Relaxed structures from a DFT study of gaseous Mo(dmae)2; name: bis(2-dimethylaminoethoxo)molybdenum

They can include metastable forms and fragments. An ion may have rearranged or come apart. Learned potentials proposed many of the starting structures.

The neutral form of Mo(dmae)2 (8 C, 20 H, 1 Mo, 2 N and 2 O atoms, quintet), relaxed in ωB97X-D3(BJ):
33
pbc="F F F"
Mo -0.086 0.045 -0.014
O 0.636 1.731 0.938
C 0.58 1.688 2.324
C -0.627 0.867 2.792
N -0.661 -0.442 2.092
C -1.992 -1.063 2.153
C 0.345 -1.371 2.63
H 1.508 1.26 2.766
H 0.481 2.702 2.765
H -0.641 0.718 3.89
H -1.544 1.404 2.504
H -2.272 -1.308 3.195
H -2.736 -0.37 1.735
H -1.99 -1.975 1.54
H 1.344 -0.922 2.559
H 0.331 -2.297 2.038
H 0.134 -1.612 3.689
O -0.817 -1.636 -0.968
C -0.455 -1.753 -2.302
C -0.316 -0.372 -2.95
N 0.542 0.505 -2.112
C 0.348 1.927 -2.429
C 1.965 0.156 -2.242
H -1.212 -2.318 -2.887
H 0.499 -2.316 -2.429
H -1.311 0.098 -2.984
H 0.08 -0.422 -3.984
H 0.927 2.534 -1.718
H -0.714 2.185 -2.314
H 0.665 2.153 -3.465
H 2.117 -0.898 -1.978
H 2.32 0.321 -3.278
H 2.552 0.782 -1.555

The cation of Mo(dmae)2 (8 C, 20 H, 1 Mo, 2 N and 2 O atoms, charge +1, quartet), relaxed in ωB97X-D3(BJ):
33
pbc="F F F"
Mo -0.328 0.168 -0.051
O 0.893 1.352 0.791
C 1.033 1.317 2.206
C -0.281 0.846 2.816
N -0.774 -0.341 2.06
C -2.207 -0.582 2.327
C 0.003 -1.555 2.408
H 1.874 0.658 2.479
H 1.277 2.328 2.569
H -0.186 0.612 3.891
H -1.036 1.639 2.704
H -2.375 -0.801 3.395
H -2.792 0.307 2.05
H -2.546 -1.439 1.728
H 1.069 -1.396 2.195
H -0.351 -2.395 1.798
H -0.118 -1.792 3.478
O -0.4 -1.608 -0.714
C 0.049 -1.876 -2.038
C -0.148 -0.624 -2.884
N 0.347 0.561 -2.127
C -0.183 1.816 -2.7
C 1.829 0.609 -2.12
H -0.537 -2.71 -2.455
H 1.104 -2.196 -2.014
H -1.224 -0.472 -3.058
H 0.353 -0.697 -3.865
H 0.171 2.664 -2.098
H -1.282 1.796 -2.687
H 0.16 1.946 -3.741
H 2.236 -0.309 -1.677
H 2.212 0.711 -3.149
H 2.157 1.462 -1.514
